Relaxed structures: Pbam PbZrO3(011) on Fdd2 Sr3As4(010)

1 cell of PbZrO3(011) on 2 of Sr3As4(010), with [100] along [001]; the film is strained by +3.5% and +1.8% in the plane and −1.9% along its normal. The learned potential PET-MAD placed the film on the substrate, for up to three pairs of terminations. DFT then relaxed up to 6 Å on each side of the interface, with the rest of the substrate held and the rest of the film rigid, and the same atoms of each slab alone.

The interface (40 As, 72 O, 24 Pb, 30 Sr and 24 Zr atoms), relaxed in r2SCAN+rVV10:
190
Lattice="5.9836 0 0 0 14.8715 0 0 0 56" pbc="T T F"
As 4.449 4.974 6.902
As 1.458 12.41 6.902
Sr 1.485 3.936 6.999
Sr 4.477 11.372 6.999
As 2.946 1.295 8.12
As 5.938 8.73 8.12
As 5.949 6.245 8.391
As 2.958 13.681 8.391
Sr 2.995 7.372 8.467
Sr 0.003 14.808 8.467
As 1.413 2.442 9.734
As 4.405 9.878 9.734
Sr 4.375 3.7 9.811
Sr 1.383 11.135 9.811
Sr 2.82 0.04 11.319
Sr 5.812 7.476 11.319
As 2.868 6.129 11.387
As 5.86 13.565 11.387
As 4.502 2.44 12.755
Sr 1.504 3.718 12.797
As 4.502 4.996 12.84
As 1.51 9.876 12.755
Sr 4.495 11.154 12.797
As 1.51 12.432 12.84
As 2.882 1.277 14.224
As 5.874 8.713 14.224
Sr 2.841 7.404 14.28
Sr 5.833 14.84 14.28
Sr 4.337 3.686 15.787
As 1.387 4.995 15.844
Sr 1.345 11.122 15.787
As 4.378 12.431 15.844
As 0.014 1.278 17.228
As 3.006 8.714 17.228
Sr 3 0 17.27
As 3.006 6.158 17.312
Sr 0.008 7.436 17.27
As 0.014 13.593 17.312
As 4.378 2.441 18.697
As 1.387 9.877 18.697
Sr 1.345 3.75 18.753
Sr 4.337 11.186 18.753
Sr 5.833 0.032 20.26
As 5.874 6.159 20.317
Sr 2.841 7.468 20.26
As 2.882 13.595 20.317
As 1.51 2.44 21.701
Sr 4.495 3.718 21.743
As 4.502 9.876 21.701
Sr 1.504 11.154 21.743
As 1.51 4.996 21.785
As 4.502 12.432 21.785
As 5.907 1.307 23.208
Sr 5.816 7.389 23.212
As 2.867 8.72 23.15
Sr 2.821 14.824 23.209
Sr 1.499 3.696 24.707
Sr 4.298 11.205 24.69
As 4.524 4.891 24.947
As 1.384 12.487 24.91
As 3.368 1.343 25.913
As 5.966 8.748 26.059
Sr 2.995 7.459 26.232
As 0.054 6.301 26.308
As 3.031 13.68 26.323
Sr 0.122 0.015 26.63
As 4.298 9.994 27.479
As 2.109 2.364 27.729
Sr 1.27 11.054 27.808
Sr 5.249 3.752 27.902
O 2.713 7.224 28.632
O 4.758 14.843 28.768
Pb 4.09 12.713 29.264
Pb 2.736 5.15 29.5
O 0.535 4.882 29.711
O 0.296 12.344 29.708
Zr 3.542 1.197 29.785
Zr 3.368 8.727 29.784
O 1.84 9.932 30.111
O 4.887 2.563 30.275
O 4.85 9.835 30.627
O 1.913 2.118 30.858
O 3.183 14.46 31.051
Zr 0.458 10.978 31.242
Zr 0.418 3.53 31.301
Pb 0.144 6.878 31.284
O 3.763 7.272 31.259
Pb 0.796 14.451 31.359
O 2.098 4.848 31.893
O 5.201 5.033 32.232
O 4.784 12.093 32.319
O 1.689 12.373 32.345
O 0.257 9.66 32.882
Pb 3.003 2.333 33.048
Zr 3.345 6.063 32.967
Pb 3.862 9.92 32.962
Zr 3.497 13.508 32.977
O 0.596 2.667 33.21
O 1.939 0.142 33.496
O 4.921 14.864 33.606
O 1.871 7.208 33.81
O 4.883 7.174 34.032
O 3.549 4.588 34.434
Zr 0.347 1.122 34.598
Pb 0.072 4.875 34.608
Zr 0.508 8.554 34.601
Pb 0.739 12.18 34.6
O 3.129 12.546 34.807
O 4.754 9.871 35.175
O 1.744 10.063 35.302
O 2.107 2.146 35.577
O 5.086 2.344 35.699
O 0.727 14.531 36.071
Pb 3.111 0.023 36.281
Zr 3.343 3.652 36.278
Pb 3.776 7.315 36.272
Zr 3.506 11.085 36.282
O 0.265 7.651 36.469
O 4.893 5.138 36.801
O 1.921 4.982 36.951
O 4.921 12.237 37.229
O 1.911 12.098 37.379
O 3.252 9.575 37.713
Pb 0.119 2.329 37.907
Zr 0.514 6.142 37.9
Pb 0.786 9.906 37.906
Zr 0.353 13.572 37.902
O 3.72 2.69 38.108
O 2.089 0.019 38.479
O 5.098 0.205 38.605
O 4.743 7.167 38.881
O 1.764 7.353 39.005
O 0.134 4.677 39.373
Zr 3.339 1.232 39.584
Pb 3.731 5.045 39.584
Zr 3.501 8.671 39.579
Pb 3.067 12.339 39.579
O 0.602 12.667 39.769
O 1.951 10.156 40.103
O 4.923 10 40.255
O 1.933 2.393 40.532
O 4.94 2.237 40.683
O 3.59 14.594 41.017
Pb 0.072 0.04 41.212
Zr 0.508 3.719 41.206
Pb 0.739 7.345 41.204
Zr 0.347 11.159 41.202
O 3.129 7.711 41.411
O 4.754 5.037 41.779
O 1.744 5.228 41.906
O 2.107 12.183 42.181
O 5.086 12.381 42.303
O 0.727 9.696 42.675
Pb 3.776 2.48 42.876
Zr 3.506 6.25 42.886
Pb 3.111 10.06 42.886
Zr 3.343 13.689 42.882
O 0.265 2.816 43.073
O 4.942 0.248 43.317
O 1.965 0.159 43.653
O 1.829 7.222 43.872
O 4.832 7.449 43.897
O 3.173 4.724 44.345
Pb 0.851 4.889 44.385
Pb 0.086 12.323 44.389
Zr 0.458 1.289 44.518
Zr 0.404 8.733 44.479
O 3.75 12.638 44.664
O 2.269 9.775 45.114
O 5.178 10.267 45.073
O 4.556 2.241 45.25
O 1.599 2.525 45.634
Pb 3.232 7.846 46.046
O 0.031 14.765 46.011
Pb 3.585 0.459 46.253
Zr 3.408 3.771 46.294
Zr 3.566 11.251 46.324
O 0.508 7.845 46.417
O 4.921 4.946 46.861
O 1.953 12.235 47.007
O 1.992 5.087 47.071
O 4.893 12.345 47.419
Zr 0.349 6.141 47.506
O 3.868 9.565 47.481
Zr 0.534 13.493 47.481
O 3.275 2.304 47.726
Pb 1.104 2.167 48.22
Pb 5.905 9.298 48.341
O 1.094 0.037 48.692
O 5.935 7.177 49.07

The strained slab of Pbam PbZrO3(011) alone (72 O, 24 Pb and 24 Zr atoms), relaxed in r2SCAN+rVV10:
120
Lattice="5.9836 0 0 0 14.8715 0 0 0 34.56" pbc="T T F"
O 3.918 0.184 6.958
O 2.742 7.32 7.381
Pb 3.926 12.938 7.697
Pb 2.739 5.18 7.832
O 0.55 5.058 8.292
Zr 3.504 1.224 8.51
O 5.968 12.682 8.544
Zr 3.325 8.753 8.552
O 4.958 9.894 8.613
O 1.868 2.292 8.949
O 1.923 10.023 9.033
O 4.923 2.397 9.173
O 3.349 14.395 9.601
Zr 0.437 3.594 9.721
Zr 0.299 10.999 9.698
Pb 0.295 6.891 9.787
O 3.827 7.495 10.029
Pb 0.622 14.407 9.995
O 2.243 4.907 10.338
O 5.269 5.113 10.782
O 4.671 11.983 10.949
O 1.595 12.469 10.91
O 0.112 9.609 11.358
Zr 3.398 6.085 11.508
Zr 3.457 13.507 11.542
Pb 3.777 9.916 11.629
Pb 3.014 2.447 11.654
O 0.698 2.659 11.672
O 2.039 0.162 12.142
O 5.028 14.794 12.103
O 1.883 7.205 12.38
O 4.896 7.116 12.703
O 3.543 4.523 12.942
Zr 0.353 1.134 13.137
Pb 0.078 4.887 13.147
Zr 0.513 8.565 13.141
Pb 0.745 12.192 13.139
O 3.134 12.557 13.346
O 4.76 9.883 13.714
O 1.75 10.074 13.841
O 2.112 2.157 14.117
O 5.091 2.355 14.239
O 0.732 14.543 14.61
Pb 3.116 0.035 14.821
Zr 3.348 3.663 14.818
Pb 3.781 7.326 14.811
Zr 3.511 11.097 14.821
O 0.27 7.662 15.008
O 4.898 5.149 15.341
O 1.926 4.993 15.491
O 4.926 12.248 15.768
O 1.917 12.109 15.919
O 3.257 9.586 16.252
Pb 0.124 2.34 16.446
Zr 0.519 6.153 16.44
Pb 0.791 9.917 16.445
Zr 0.358 13.584 16.442
O 3.725 2.701 16.647
O 2.094 0.031 17.018
O 5.103 0.216 17.144
O 4.748 7.178 17.421
O 1.77 7.364 17.545
O 0.139 4.688 17.912
Zr 3.344 1.243 18.123
Pb 3.737 5.056 18.123
Zr 3.507 8.682 18.118
Pb 3.072 12.35 18.118
O 0.608 12.678 18.308
O 1.957 10.168 18.642
O 4.928 10.012 18.795
O 1.938 2.404 19.072
O 4.945 2.249 19.222
O 3.595 14.606 19.556
Zr 0.513 3.731 19.745
Pb 0.745 7.357 19.743
Zr 0.353 11.17 19.741
Pb 0.078 0.052 19.751
O 3.134 7.723 19.95
O 4.76 5.048 20.318
O 1.75 5.239 20.445
O 2.112 12.194 20.721
O 5.091 12.392 20.843
O 0.732 9.708 21.214
Pb 3.781 2.491 21.415
Zr 3.511 6.262 21.425
Pb 3.116 10.071 21.425
Zr 3.348 13.7 21.422
O 0.27 2.827 21.613
O 4.948 0.259 21.856
O 1.97 0.17 22.192
O 1.834 7.234 22.411
O 4.837 7.46 22.436
O 3.178 4.735 22.885
Pb 0.856 4.901 22.924
Pb 0.091 12.334 22.929
Zr 0.41 8.744 23.018
Zr 0.463 1.3 23.057
O 3.755 12.65 23.203
O 5.183 10.279 23.613
O 2.274 9.787 23.654
O 4.562 2.252 23.789
O 1.604 2.536 24.174
Pb 3.238 7.857 24.585
O 0.036 14.776 24.551
Pb 3.591 0.47 24.792
Zr 3.413 3.782 24.833
Zr 3.572 11.262 24.863
O 0.514 7.856 24.957
O 4.926 4.957 25.4
O 1.959 12.247 25.547
O 1.998 5.098 25.611
Zr 0.355 6.153 26.045
O 3.873 9.577 26.02
O 4.898 12.356 25.958
Zr 0.539 13.504 26.02
O 3.28 2.315 26.265
Pb 1.11 2.178 26.76
Pb 5.911 9.309 26.88
O 1.099 0.048 27.231
O 5.941 7.188 27.609
